Relaxed structures from a DFT study of HfCl4 adsorbed on Si(100)-(2×1), with one F on each dimer atom

They can include metastable forms and reference structures, such as a clean host or a free molecule. Learned potentials proposed many of the starting structures, and made any amorphous part.

A slab (Cl4F8H16HfSi56), relaxed in r2SCAN+rVV10 with the first 32 atoms held:
85
Lattice="10.8715 0 0 0 10.8715 0 0 0 31" pbc="T T F"
H 0.805 0.805 5.004
H 6.24 0.804 5
H 1.912 1.912 5.004
H 7.35 1.914 5
H 3.523 3.523 5.004
H 8.957 3.522 5
H 4.63 4.63 5.004
H 10.068 4.632 5
H 0.804 6.24 5
H 6.241 6.241 5.004
H 7.348 7.348 5.004
H 1.914 7.35 5
H 3.522 8.957 5
H 8.959 8.959 5.004
H 4.632 10.068 5
H 10.066 10.066 5.004
Si 0 0 5.927
Si 5.436 0 5.927
Si 2.718 2.718 5.927
Si 8.154 2.718 5.927
Si 0 5.436 5.927
Si 5.436 5.436 5.927
Si 2.718 8.154 5.927
Si 8.154 8.154 5.927
Si 4.077 1.359 7.286
Si 9.513 1.359 7.286
Si 1.359 4.077 7.286
Si 6.795 4.077 7.286
Si 4.077 6.795 7.286
Si 9.513 6.795 7.286
Si 1.359 9.513 7.286
Si 6.795 9.513 7.286
Si 8.134 0.018 8.642
Si 5.455 2.697 8.643
Si 10.858 2.732 8.642
Si 8.168 5.423 8.642
Si 2.7 5.456 8.642
Si 0.021 8.135 8.643
Si 5.412 8.178 8.643
Si 2.742 10.848 8.643
Si 1.367 1.352 9.933
Si 4.078 4.078 9.931
Si 6.787 6.803 9.932
Si 9.512 9.512 9.931
Si 6.785 1.347 10.067
Si 9.512 4.077 10.052
Si 1.371 6.805 10.067
Si 4.076 9.514 10.08
Si 2.731 2.707 11.26
Si 5.423 5.449 11.261
Si 8.141 8.167 11.261
Si 0.011 10.859 11.26
Si 8.151 2.715 11.432
Si 0.004 5.439 11.432
Si 2.725 8.157 11.483
Si 5.433 10.865 11.483
Si 9.562 1.307 12.697
Si 1.411 4.028 12.697
Si 6.744 4.127 12.694
Si 9.463 6.846 12.694
Si 4.036 1.42 12.761
Si 4.13 6.742 12.764
Si 6.848 9.46 12.764
Si 1.299 9.554 12.76
Si 2.175 0.543 13.894
Si 0.472 2.246 13.902
Si 4.944 3.257 13.924
Si 3.207 4.913 13.922
Si 7.685 5.905 13.9
Si 5.983 7.607 13.93
Si 10.334 8.646 13.924
Si 8.677 10.383 13.922
F 0.095 2.623 15.411
F 8.08 5.51 15.4
F 2.487 0.231 15.476
F 5.337 3.032 15.459
F 2.809 5.152 15.453
F 5.691 7.9 15.489
F 10.558 8.252 15.459
F 8.438 10.78 15.453
Cl 5.448 0.063 15.768
Cl 2.657 8.142 15.761
Hf 3.877 9.71 16.995
Cl 2.611 0.098 18.45
Cl 5.103 8.48 18.494

A slab (Cl4F8H16HfSi56), relaxed in r2SCAN+rVV10 with the first 32 atoms held:
85
Lattice="10.8715 0 0 0 10.8715 0 0 0 31" pbc="T T F"
H 0.805 0.805 5.004
H 6.24 0.804 5
H 1.912 1.912 5.004
H 7.35 1.914 5
H 3.523 3.523 5.004
H 8.957 3.522 5
H 4.63 4.63 5.004
H 10.068 4.632 5
H 0.804 6.24 5
H 6.241 6.241 5.004
H 7.348 7.348 5.004
H 1.914 7.35 5
H 3.522 8.957 5
H 8.959 8.959 5.004
H 4.632 10.068 5
H 10.066 10.066 5.004
Si 0 0 5.927
Si 5.436 0 5.927
Si 2.718 2.718 5.927
Si 8.154 2.718 5.927
Si 0 5.436 5.927
Si 5.436 5.436 5.927
Si 2.718 8.154 5.927
Si 8.154 8.154 5.927
Si 4.077 1.359 7.286
Si 9.513 1.359 7.286
Si 1.359 4.077 7.286
Si 6.795 4.077 7.286
Si 4.077 6.795 7.286
Si 9.513 6.795 7.286
Si 1.359 9.513 7.286
Si 6.795 9.513 7.286
Si 8.133 0.018 8.641
Si 5.456 2.699 8.641
Si 10.855 2.743 8.643
Si 8.177 5.418 8.645
Si 2.694 5.453 8.643
Si 0.018 8.131 8.645
Si 5.419 8.175 8.641
Si 2.737 10.852 8.642
Si 1.363 1.364 9.928
Si 4.072 4.073 9.928
Si 6.801 6.803 9.931
Si 9.505 9.507 9.931
Si 6.799 1.362 10.065
Si 9.528 4.09 10.074
Si 1.346 6.779 10.074
Si 4.074 9.509 10.065
Si 10.864 0.008 11.239
Si 5.429 5.444 11.239
Si 2.723 2.713 11.268
Si 8.165 8.143 11.278
Si 5.434 0.003 11.449
Si 8.166 2.731 11.446
Si 2.706 8.142 11.446
Si -0.001 5.437 11.507
Si 9.57 1.313 12.72
Si 4.031 1.405 12.736
Si 6.747 4.15 12.689
Si 4.124 6.739 12.72
Si 6.842 9.466 12.714
Si 1.287 9.562 12.689
Si 1.43 4.005 12.763
Si 9.453 6.855 12.793
Si 2.24 0.441 13.922
Si 0.536 2.16 13.924
Si 4.997 3.196 13.922
Si 3.277 4.9 13.921
Si 7.601 5.949 13.942
Si 5.915 7.672 13.917
Si 10.358 8.708 13.942
Si 8.635 10.393 13.917
F 5.523 2.805 15.379
Cl 10.847 5.466 15.417
F 5.515 8.06 15.418
F 2.632 10.787 15.38
F 8.247 10.793 15.418
F 0.125 2.521 15.465
F 2.917 5.31 15.465
F 7.821 5.547 15.475
F 10.761 8.49 15.476
Cl 2.805 2.635 16.82
Hf 1.173 4.29 17.091
Cl 2.083 5.898 18.449
Cl 10.44 3.391 18.458

A slab (Cl4F8H16HfSi56), relaxed in r2SCAN+rVV10 with the first 32 atoms held:
85
Lattice="10.8715 0 0 0 10.8715 0 0 0 31" pbc="T T F"
H 0.805 0.805 5.004
H 6.24 0.804 5
H 1.912 1.912 5.004
H 7.35 1.914 5
H 3.523 3.523 5.004
H 8.957 3.522 5
H 4.63 4.63 5.004
H 10.068 4.632 5
H 0.804 6.24 5
H 6.241 6.241 5.004
H 7.348 7.348 5.004
H 1.914 7.35 5
H 3.522 8.957 5
H 8.959 8.959 5.004
H 4.632 10.068 5
H 10.066 10.066 5.004
Si 0 0 5.927
Si 5.436 0 5.927
Si 2.718 2.718 5.927
Si 8.154 2.718 5.927
Si 0 5.436 5.927
Si 5.436 5.436 5.927
Si 2.718 8.154 5.927
Si 8.154 8.154 5.927
Si 4.077 1.359 7.286
Si 9.513 1.359 7.286
Si 1.359 4.077 7.286
Si 6.795 4.077 7.286
Si 4.077 6.795 7.286
Si 9.513 6.795 7.286
Si 1.359 9.513 7.286
Si 6.795 9.513 7.286
Si 8.136 0.019 8.646
Si 5.46 2.694 8.64
Si 10.852 2.738 8.642
Si 8.175 5.415 8.643
Si 2.695 5.459 8.642
Si 0.017 8.137 8.644
Si 5.416 8.174 8.642
Si 2.739 10.851 8.643
Si 1.36 1.359 9.927
Si 4.079 4.075 9.915
Si 6.795 6.795 9.927
Si 9.512 9.514 9.94
Si 6.798 1.357 10.074
Si 9.512 4.074 10.071
Si 1.354 6.8 10.07
Si 4.08 9.513 10.071
Si 2.725 2.72 11.242
Si 5.435 5.43 11.242
Si 0.005 0.004 11.264
Si 8.15 8.149 11.264
Si 8.155 2.715 11.469
Si 10.865 5.44 11.461
Si 2.715 8.161 11.461
Si 5.439 10.87 11.469
Si 9.582 1.308 12.743
Si 4.017 1.421 12.72
Si 1.422 4.022 12.704
Si 6.733 4.137 12.72
Si 4.132 6.731 12.704
Si 9.443 6.845 12.739
Si 6.846 9.444 12.743
Si 1.309 9.582 12.739
Si 0.512 2.245 13.944
Si 4.931 3.223 13.925
Si 3.219 4.935 13.919
Si 5.909 7.642 13.944
Si 10.4 8.625 13.944
Si 8.68 10.346 13.911
Si 2.225 0.517 13.952
Si 7.637 5.929 13.953
F 2.701 0.118 15.426
F 0.106 2.774 15.397
F 5.324 2.83 15.426
F 2.823 5.331 15.419
F 8.036 5.453 15.426
F 5.379 8.048 15.397
F 0.006 8.148 15.393
F 8.205 10.823 15.414
Cl 10.795 0.107 16.938
Cl 8.046 8.232 16.934
Hf 8.711 10.314 17.747
Cl 7.085 1.071 17.964
Cl 9.203 9.816 19.933

A slab (Cl4F8H16HfSi56), relaxed in r2SCAN+rVV10 with the first 32 atoms held:
85
Lattice="10.8715 0 0 0 10.8715 0 0 0 31" pbc="T T F"
H 0.805 0.805 5.004
H 6.24 0.804 5
H 1.912 1.912 5.004
H 7.35 1.914 5
H 3.523 3.523 5.004
H 8.957 3.522 5
H 4.63 4.63 5.004
H 10.068 4.632 5
H 0.804 6.24 5
H 6.241 6.241 5.004
H 7.348 7.348 5.004
H 1.914 7.35 5
H 3.522 8.957 5
H 8.959 8.959 5.004
H 4.632 10.068 5
H 10.066 10.066 5.004
Si 0 0 5.927
Si 5.436 0 5.927
Si 2.718 2.718 5.927
Si 8.154 2.718 5.927
Si 0 5.436 5.927
Si 5.436 5.436 5.927
Si 2.718 8.154 5.927
Si 8.154 8.154 5.927
Si 4.077 1.359 7.286
Si 9.513 1.359 7.286
Si 1.359 4.077 7.286
Si 6.795 4.077 7.286
Si 4.077 6.795 7.286
Si 9.513 6.795 7.286
Si 1.359 9.513 7.286
Si 6.795 9.513 7.286
Si 8.129 0.021 8.643
Si 5.453 2.698 8.642
Si 10.854 2.74 8.644
Si 8.175 5.416 8.641
Si 2.696 5.455 8.646
Si 0.021 8.133 8.639
Si 5.419 8.174 8.645
Si 2.741 10.852 8.642
Si 1.369 1.366 9.928
Si 4.072 4.071 9.932
Si 6.797 6.792 9.931
Si 9.508 9.507 9.92
Si 6.785 1.357 10.071
Si 9.514 4.082 10.07
Si 1.356 6.797 10.071
Si 4.083 9.517 10.072
Si 0.002 10.87 11.229
Si 2.731 2.708 11.275
Si 5.434 5.431 11.252
Si 8.16 8.147 11.259
Si 5.432 0.002 11.48
Si 8.143 2.724 11.45
Si 10.868 5.443 11.471
Si 2.718 8.16 11.456
Si 9.576 1.312 12.688
Si 1.42 4.027 12.727
Si 6.73 4.132 12.728
Si 4.126 6.733 12.717
Si 6.86 9.452 12.726
Si 1.298 9.582 12.706
Si 4.022 1.406 12.771
Si 9.454 6.855 12.751
Si 2.187 0.505 13.942
Si 0.494 2.221 13.912
Si 3.224 4.932 13.94
Si 5.937 7.64 13.904
Si 10.396 8.659 13.944
Si 8.685 10.377 13.884
Si 4.937 3.219 13.956
Si 7.65 5.922 13.952
F 5.63 10.728 15.209
F 8.25 0.029 15.374
F 0.081 2.595 15.412
F 2.834 5.34 15.438
F 8.036 5.459 15.431
F 5.45 8.089 15.397
F 0.002 8.268 15.418
F 5.336 2.873 15.467
Cl 2.502 0.017 15.911
Hf 6.391 10.045 16.835
Cl 8.041 8.363 16.859
Cl 7.114 0.981 18.066
Cl 4.68 9.275 18.178
